Relaxed structures: Pm-3m PrMg(110) on Amm2 KNbO3(010)

1 cell of PrMg(110) on 1 of KNbO3(010), with [001] along [100]; the film is strained by +3.1% and +1.4% in the plane and −1.0% along its normal. The learned potential PET-MAD placed the film on the substrate, for up to three pairs of terminations. DFT then relaxed up to 6 Å on each side of the interface, with the rest of the substrate held and the rest of the film rigid, and the same atoms of each slab alone.

The interface (7 K, 5 Mg, 7 Nb, 21 O and 5 Pr atoms), relaxed in r2SCAN+rVV10:
45
Lattice="3.9654 0 0 0 5.7014 0 0 0 46.08" pbc="T T F"
O 1.984 1.568 6.957
K 0.002 0.03 7.922
O 0 3.104 8.213
Nb 1.982 2.7 8.311
O 1.983 4.515 9.542
O 1.982 1.567 9.745
O 3.964 0.091 11.082
K 0.003 2.858 11.107
Nb 1.997 5.601 11.059
O 1.983 1.504 12.5
O 1.983 4.355 12.474
Nb 1.983 2.756 13.908
O 0 2.938 13.908
K 0 5.684 13.908
O 1.983 1.504 15.316
O 1.983 4.355 15.341
O 0 0.087 16.749
K 0 2.833 16.749
Nb 1.983 5.606 16.749
O 1.983 1.504 18.183
O 1.983 4.355 18.158
Nb 1.983 2.756 19.591
O 0 2.938 19.591
K 0 5.684 19.591
O 1.983 1.46 21.042
O 1.983 4.301 21.103
K 0 2.859 22.382
Nb 1.983 5.662 22.375
O 0 0.098 22.521
O 1.983 1.51 23.974
O 1.983 4.377 23.995
K 0 0.08 25.222
Nb 1.983 2.882 25.192
O 0 3.048 25.553
O 1.983 1.829 26.975
Pr 0.001 2.837 28.018
Mg 1.983 0.153 28.219
Mg 1.983 2.445 30.923
Pr 0 5.364 30.95
Pr 0 2.66 33.703
Mg 1.983 5.511 33.703
Mg 1.986 2.662 36.503
Pr 0 5.513 36.482
Pr 3.965 2.651 39.179
Mg 1.982 5.502 39.203

The strained slab of Pm-3m PrMg(110) alone (5 Mg and 5 Pr atoms), relaxed in r2SCAN+rVV10:
10
Lattice="3.9654 0 0 0 5.7014 0 0 0 24" pbc="T T F"
Mg 1.986 0.111 6.453
Pr 0.003 2.962 6.669
Pr 0.003 0.114 9.193
Mg 1.986 2.965 9.298
Mg 1.986 0.116 11.999
Pr 0.003 2.967 11.999
Pr 0.003 0.118 14.778
Mg 1.989 2.969 14.799
Mg 1.985 0.107 17.499
Pr 0.003 2.958 17.475
